Relaxed structures from a DFT study of Li on Zn's site next to a vacancy of In in InGaZnO4 (P2/m)

They can include metastable forms and reference structures, such as a clean host or a free molecule. Learned potentials proposed many of the starting structures, and made any amorphous part.

A periodic cell (Ga24In23LiO96Zn23, charge -3, net moment 1 μB), relaxed in HSE06:
167
Lattice="-9.4983 3.2922 -8.6329 -2.0037 -9.8765 8.6329 -7.7547 6.5843 8.6329" pbc="T T T"
O -11.43 4.946 -5.445
O -8.599 3.305 -5.315
In -10.509 0.001 -4.378
In -7.628 1.643 -4.33
In -10.516 3.299 -4.342
O -6.652 -0.011 -3.318
O -12.399 3.306 -3.338
O -9.56 -1.651 -3.22
O -9.567 1.64 -3.217
Zn -12.461 3.314 -1.365
Ga -9.555 -1.654 -1.281
Zn -12.45 0.01 -1.344
Zn -6.696 -0.012 -1.317
Ga -9.564 1.643 -1.267
Zn -6.7 3.288 -1.301
Zn -12.438 6.59 -1.292
Ga -15.293 8.223 -1.257
Ga -3.794 1.637 -1.223
Ga -9.558 4.939 -1.244
O -10.469 -0.015 -1.068
O -4.709 -0.02 -1.076
O -10.48 3.291 -1.081
O -10.458 -3.295 -1.036
O -7.723 -1.667 -0.962
O -7.724 1.636 -0.976
O -13.463 1.662 -0.944
O -13.44 4.944 -0.847
O -3.821 -1.659 0.942
O -9.539 -1.638 0.932
O -9.569 1.647 0.864
O -3.792 1.629 0.873
O -9.562 4.924 0.883
O -9.534 -4.912 0.966
O -12.547 -3.284 1.036
O -6.799 -3.285 1.038
O -12.544 0 1.024
O -6.793 -0.009 0.974
O -6.818 3.284 1.006
O -15.279 4.921 1.011
O -15.281 8.252 1.009
O -1.047 0.011 1.071
O -12.533 3.276 1.073
O -12.524 6.586 1.094
Ga -1.957 -1.657 1.189
Ga -13.441 4.935 1.247
Zn -10.564 -6.571 1.313
Ga -7.702 -4.931 1.271
Zn -10.564 -3.28 1.332
Zn -4.823 -3.293 1.339
Ga -13.459 -1.644 1.267
Ga -7.704 -1.637 1.269
Zn -10.563 0.002 1.316
Zn -4.818 -0.003 1.313
Ga -13.448 1.644 1.252
Ga -7.725 1.638 1.273
Zn -10.565 3.285 1.313
Zn -16.307 6.585 1.257
O -7.847 1.472 3.119
O -7.837 5.096 3.136
O -7.697 -4.924 3.217
O -13.43 -1.631 3.19
O -7.699 -1.647 3.199
O -1.968 -1.638 3.17
O -13.445 1.642 3.196
O -4.598 3.3 3.222
O -13.425 4.928 3.21
O -13.435 8.236 3.217
O -10.608 -3.283 3.322
O -4.867 -3.292 3.324
O -10.628 -0.021 3.3
O -4.864 -0.004 3.277
O -16.348 3.275 3.308
O -10.585 3.287 3.307
O -16.346 6.582 3.299
O -10.615 6.603 3.321
In -6.75 -6.581 4.341
In -9.636 -4.933 4.335
In -3.874 -4.934 4.317
In -12.527 -3.287 4.319
In -6.756 -3.267 4.345
In -15.446 -1.686 4.338
In -9.62 -1.638 4.322
In -3.893 -1.618 4.299
In -12.509 -0.008 4.323
In -6.751 0.111 4.323
In -15.394 1.622 4.321
In -9.595 1.625 4.266
In -3.948 1.695 4.328
In -12.488 3.283 4.323
In -15.376 4.93 4.288
In -9.588 4.948 4.278
In -12.496 6.581 4.336
O -8.658 -6.588 5.326
O -2.894 -6.58 5.323
O -8.662 -3.287 5.336
O -2.902 -3.275 5.301
O -14.393 -0.004 5.318
O -8.666 -0.006 5.344
O -14.403 3.28 5.313
O -11.563 -4.932 5.44
O -5.803 -4.933 5.45
O -14.374 -3.287 5.379
O -11.55 -1.644 5.449
O -5.814 -1.636 5.44
O -11.532 1.64 5.434
O -17.318 1.654 5.443
O -11.527 4.923 5.436
O -5.798 -8.232 5.457
O -5.668 1.448 5.533
O -8.875 3.281 5.53
Zn -2.941 -6.589 7.311
Zn -8.702 -3.281 7.337
Zn -14.454 -0.013 7.295
Zn -8.704 0.043 7.319
Zn -14.448 3.278 7.304
Zn -8.701 6.543 7.331
Ga -5.801 -4.934 7.405
Ga -11.551 -1.635 7.39
Ga -5.812 -1.622 7.373
Ga -17.314 1.631 7.37
Ga -11.533 1.647 7.383
Ga -5.798 1.665 7.362
Ga -11.528 4.922 7.386
Li -8.653 3.289 7.516
O -6.717 -6.585 7.573
O -12.454 -3.278 7.605
O -6.712 -3.277 7.568
O -12.47 0.006 7.592
O -12.467 3.282 7.571
O -3.947 -8.232 7.694
O -9.721 -4.936 7.669
O -3.948 -4.935 7.671
O -9.718 -1.626 7.706
O -18.228 0.011 7.677
O -6.732 0.003 7.667
O -15.473 1.633 7.706
O -6.661 3.297 7.662
O -15.439 -1.642 7.797
O -9.73 1.64 7.772
O -9.721 4.934 7.765
O -5.787 -4.926 9.504
O -8.789 -3.296 9.624
O -5.781 -1.662 9.569
O -11.543 -1.643 9.58
O -11.576 1.65 9.602
O -14.537 0.022 9.722
O -8.799 -0.015 9.722
O -8.792 3.287 9.736
Ga -9.711 1.649 9.83
Ga -3.963 -8.227 9.893
Ga -9.721 -4.943 9.922
Ga -9.7 -1.656 9.902
Ga -15.446 -1.639 9.889
Zn -6.812 -0.009 9.937
Zn -6.836 -6.587 9.983
Zn -12.552 -3.297 9.968
Zn -6.814 -3.297 9.955
Zn -12.563 0.001 9.978
O -9.703 -1.666 11.839
O -9.719 1.632 11.817
O -6.857 -3.281 11.919
O -12.604 -0.008 11.969
In -8.758 -0.021 12.923
In -8.753 -3.402 12.963
In -11.615 -1.657 12.972
O -10.663 -3.295 13.988
O -7.663 -4.726 14.179

A periodic cell (Ga24In23LiO96Zn23, charge -3, net moment 1 μB), relaxed in DD-r2SCAN (24.7% exact exchange):
167
Lattice="-9.4467 3.2725 -8.5453 -1.9887 -9.8174 8.5453 -7.7065 6.545 8.5453" pbc="T T T"
O -11.368 4.916 -5.393
O -8.552 3.285 -5.264
In -10.45 0 -4.334
In -7.585 1.633 -4.286
In -10.458 3.28 -4.297
O -6.614 -0.012 -3.281
O -12.33 3.287 -3.299
O -9.507 -1.642 -3.184
O -9.514 1.629 -3.183
Ga -9.503 -1.644 -1.26
Zn -12.377 0.01 -1.323
Zn -6.655 -0.013 -1.298
Zn -12.389 3.295 -1.341
Zn -6.661 3.268 -1.282
Zn -12.367 6.55 -1.272
Ga -9.512 1.633 -1.25
Ga -3.774 1.626 -1.208
Ga -9.506 4.909 -1.228
Ga -15.209 8.173 -1.234
O -10.41 -0.016 -1.055
O -4.679 -0.022 -1.065
O -10.421 3.271 -1.07
O -10.398 -3.277 -1.022
O -7.68 -1.658 -0.952
O -7.682 1.625 -0.969
O -13.387 1.652 -0.935
O -13.366 4.914 -0.839
O -9.483 -1.628 0.92
O -3.796 -1.649 0.931
O -9.513 1.637 0.854
O -3.77 1.619 0.864
O -9.505 4.893 0.872
O -9.477 -4.884 0.955
O -12.475 -3.265 1.021
O -6.759 -3.267 1.022
O -12.472 -0.001 1.009
O -6.752 -0.009 0.958
O -6.778 3.264 0.985
O -15.188 4.89 1.003
O -15.19 8.203 1.001
O -1.043 0.01 1.058
O -12.46 3.256 1.057
O -12.451 6.545 1.082
Ga -7.655 -4.902 1.249
Ga -13.381 -1.635 1.246
Ga -7.656 -1.628 1.245
Ga -1.942 -1.648 1.176
Ga -13.369 1.633 1.232
Ga -7.677 1.628 1.248
Ga -13.361 4.904 1.231
Zn -16.213 6.545 1.242
Zn -10.505 -6.533 1.294
Zn -10.505 -3.26 1.308
Zn -4.795 -3.274 1.315
Zn -10.504 0.002 1.293
Zn -4.791 -0.003 1.29
Zn -10.504 3.265 1.293
O -1.956 -1.628 3.136
O -7.8 1.464 3.081
O -7.788 5.062 3.098
O -7.651 -4.895 3.179
O -13.353 -1.621 3.154
O -7.651 -1.636 3.16
O -4.834 -0.006 3.238
O -13.365 1.632 3.161
O -4.573 3.281 3.182
O -13.345 4.897 3.176
O -13.355 8.185 3.182
O -10.546 -3.264 3.282
O -4.837 -3.273 3.285
O -10.566 -0.02 3.261
O -16.251 3.254 3.273
O -10.522 3.266 3.271
O -16.249 6.542 3.263
O -10.551 6.561 3.283
In -9.537 1.614 4.224
In -15.285 4.899 4.245
In -9.53 4.916 4.235
In -6.709 -6.542 4.294
In -9.579 -4.903 4.289
In -3.85 -4.905 4.273
In -12.453 -3.267 4.273
In -6.715 -3.247 4.298
In -15.355 -1.676 4.294
In -9.563 -1.628 4.275
In -3.87 -1.608 4.256
In -12.435 -0.008 4.28
In -6.711 0.11 4.277
In -15.302 1.611 4.279
In -3.924 1.684 4.283
In -12.413 3.261 4.28
In -12.42 6.539 4.293
O -8.605 -6.548 5.274
O -2.876 -6.541 5.272
O -14.288 -3.268 5.326
O -8.609 -3.268 5.282
O -2.883 -3.256 5.25
O -14.307 -0.006 5.27
O -8.614 -0.009 5.291
O -14.317 3.259 5.264
O -5.762 -8.183 5.403
O -11.495 -4.902 5.386
O -5.768 -4.904 5.394
O -11.481 -1.636 5.396
O -5.779 -1.625 5.387
O -17.217 1.641 5.392
O -11.462 1.629 5.383
O -11.456 4.891 5.383
O -5.636 1.44 5.48
O -8.809 3.259 5.475
Zn -2.919 -6.552 7.245
Zn -14.366 -0.015 7.232
Zn -14.36 3.257 7.239
Ga -5.767 -4.905 7.332
Zn -8.647 -3.262 7.266
Ga -11.483 -1.626 7.321
Ga -5.777 -1.613 7.304
Zn -8.647 0.042 7.252
Ga -17.214 1.62 7.304
Ga -11.463 1.637 7.316
Ga -5.766 1.654 7.297
Ga -11.458 4.89 7.317
Zn -8.645 6.501 7.264
Li -8.595 3.268 7.446
O -6.674 -6.547 7.496
O -12.38 -3.259 7.53
O -6.67 -3.258 7.491
O -12.393 0.006 7.519
O -12.392 3.261 7.499
O -3.922 -8.186 7.615
O -9.664 -4.906 7.589
O -3.925 -4.907 7.591
O -9.659 -1.616 7.627
O -18.12 0.01 7.603
O -6.69 0.002 7.593
O -15.382 1.621 7.628
O -6.62 3.276 7.593
O -15.349 -1.634 7.718
O -9.669 1.632 7.69
O -9.66 4.899 7.683
O -5.749 -4.897 9.406
O -8.734 -3.277 9.521
O -5.743 -1.653 9.471
O -11.47 -1.635 9.483
O -11.501 1.639 9.503
O -14.448 0.02 9.618
O -8.745 -0.016 9.62
O -8.738 3.267 9.644
Ga -9.648 1.639 9.728
Ga -3.936 -8.179 9.785
Ga -9.658 -4.916 9.81
Zn -6.773 -3.279 9.845
Ga -15.351 -1.631 9.785
Ga -9.637 -1.648 9.793
Zn -6.771 -0.011 9.831
Zn -6.796 -6.548 9.867
Zn -12.476 -3.279 9.858
Zn -12.487 -0.001 9.866
O -9.64 -1.659 11.715
O -9.658 1.619 11.695
O -6.811 -3.261 11.795
O -12.526 -0.009 11.842
In -8.696 -3.383 12.829
In -11.542 -1.649 12.838
In -8.702 -0.023 12.793
O -10.596 -3.275 13.849
O -7.615 -4.7 14.039

A periodic cell (Ga24In23LiO96Zn23, charge -3, net moment 1 μB), relaxed in r2SCAN:
167
Lattice="-9.5138 3.2959 -8.5977 -2.0024 -9.8877 8.5977 -7.7605 6.5918 8.5977" pbc="T T T"
O -11.45 4.95 -5.431
O -8.612 3.308 -5.305
In -10.523 -0.001 -4.359
In -7.638 1.645 -4.311
In -10.532 3.304 -4.323
O -6.662 -0.012 -3.293
O -12.418 3.311 -3.314
O -9.573 -1.653 -3.199
O -9.58 1.641 -3.2
Ga -9.571 -1.655 -1.261
Zn -12.465 0.01 -1.326
Zn -6.703 -0.012 -1.302
Ga -9.58 1.645 -1.253
Zn -12.476 3.319 -1.346
Zn -6.709 3.292 -1.285
Zn -12.452 6.597 -1.281
Ga -3.802 1.639 -1.213
Ga -9.574 4.944 -1.232
Ga -15.315 8.23 -1.239
O -10.488 -0.015 -1.057
O -4.719 -0.021 -1.064
O -10.5 3.295 -1.072
O -10.476 -3.3 -1.023
O -7.731 -1.669 -0.952
O -7.734 1.637 -0.969
O -13.479 1.664 -0.938
O -13.455 4.951 -0.845
O -3.823 -1.661 0.932
O -9.553 -1.638 0.923
O -9.583 1.649 0.858
O -3.8 1.631 0.87
O -9.575 4.927 0.877
O -9.547 -4.919 0.956
O -12.557 -3.289 1.022
O -6.801 -3.29 1.024
O -12.553 0 1.01
O -6.794 -0.008 0.961
O -6.819 3.288 0.985
O -15.298 4.926 0.998
O -15.298 8.26 0.999
O -1.045 0.006 1.057
O -12.544 3.28 1.057
O -12.532 6.591 1.085
Ga -1.954 -1.663 1.183
Ga -13.473 -1.646 1.247
Ga -7.709 -1.639 1.248
Ga -13.463 1.645 1.234
Ga -13.454 4.94 1.235
Zn -16.327 6.592 1.245
Zn -10.578 -6.581 1.297
Ga -7.707 -4.938 1.251
Zn -10.578 -3.283 1.313
Zn -4.828 -3.297 1.318
Zn -10.577 0.005 1.303
Zn -4.824 -0.003 1.296
Ga -7.73 1.641 1.255
Zn -10.579 3.288 1.3
O -7.849 1.485 3.102
O -7.837 5.089 3.119
O -7.706 -4.93 3.196
O -13.448 -1.632 3.169
O -7.705 -1.646 3.176
O -1.97 -1.64 3.154
O -13.463 1.643 3.176
O -4.622 3.304 3.202
O -13.443 4.933 3.191
O -13.45 8.243 3.199
O -10.619 -3.286 3.295
O -4.87 -3.297 3.298
O -10.637 -0.014 3.278
O -4.868 -0.005 3.253
O -16.367 3.277 3.284
O -10.602 3.29 3.283
O -16.362 6.589 3.274
O -10.622 6.601 3.301
In -6.756 -6.589 4.32
In -9.645 -4.938 4.315
In -3.877 -4.941 4.3
In -12.54 -3.29 4.297
In -6.762 -3.269 4.323
In -15.463 -1.689 4.318
In -9.63 -1.637 4.3
In -3.897 -1.62 4.284
In -12.522 -0.007 4.304
In -6.758 0.112 4.304
In -15.41 1.622 4.304
In -9.6 1.637 4.262
In -3.951 1.697 4.307
In -12.503 3.284 4.305
In -15.394 4.934 4.272
In -9.593 4.941 4.273
In -12.507 6.585 4.319
O -8.666 -6.595 5.314
O -2.897 -6.589 5.312
O -8.67 -3.29 5.322
O -2.904 -3.28 5.29
O -14.409 -0.007 5.307
O -8.672 -0.009 5.331
O -14.42 3.282 5.303
O -5.801 -8.241 5.439
O -11.575 -4.937 5.421
O -5.808 -4.938 5.431
O -14.389 -3.291 5.361
O -11.561 -1.647 5.431
O -5.82 -1.636 5.422
O -11.548 1.64 5.42
O -17.338 1.651 5.428
O -11.543 4.926 5.421
O -5.679 1.458 5.514
O -8.87 3.283 5.509
Zn -2.941 -6.599 7.293
Zn -8.709 -3.285 7.314
Zn -14.467 -0.015 7.277
Zn -8.71 0.042 7.299
Ga -5.806 1.667 7.345
Zn -14.462 3.281 7.286
Zn -8.707 6.548 7.311
Ga -5.808 -4.94 7.38
Ga -11.565 -1.639 7.369
Ga -5.82 -1.625 7.354
Ga -17.335 1.632 7.354
Ga -11.546 1.648 7.364
Ga -11.542 4.926 7.365
O -6.726 -6.593 7.548
O -6.723 -3.282 7.542
Li -8.653 3.292 7.469
O -9.73 -4.94 7.64
O -3.949 -4.942 7.644
O -12.472 -3.283 7.581
O -12.486 0.004 7.573
O -6.744 0.002 7.644
O -12.486 3.284 7.553
O -6.675 3.3 7.641
O -3.948 -8.244 7.667
O -9.725 -1.628 7.678
O -18.253 0.009 7.655
O -15.486 1.632 7.678
O -9.734 1.647 7.73
O -9.725 4.932 7.723
O -15.451 -1.647 7.764
O -5.793 -4.932 9.465
O -5.787 -1.665 9.525
O -11.555 -1.648 9.54
O -8.79 -3.301 9.576
O -11.583 1.651 9.556
O -14.545 0.02 9.674
O -8.802 -0.013 9.672
O -8.794 3.29 9.698
Ga -3.962 -8.239 9.839
Ga -9.704 -1.659 9.849
Ga -15.456 -1.643 9.842
Ga -9.714 1.653 9.788
Zn -6.843 -6.594 9.929
Ga -9.725 -4.951 9.869
Zn -12.562 -3.305 9.92
Zn -6.821 -3.303 9.903
Zn -12.574 -0.001 9.923
Zn -6.818 -0.01 9.887
O -9.706 -1.672 11.783
O -9.726 1.631 11.765
O -6.859 -3.286 11.862
O -12.613 -0.01 11.908
In -8.757 -3.409 12.91
In -11.622 -1.663 12.915
In -8.762 -0.024 12.874
O -10.668 -3.298 13.941
O -7.67 -4.741 14.126
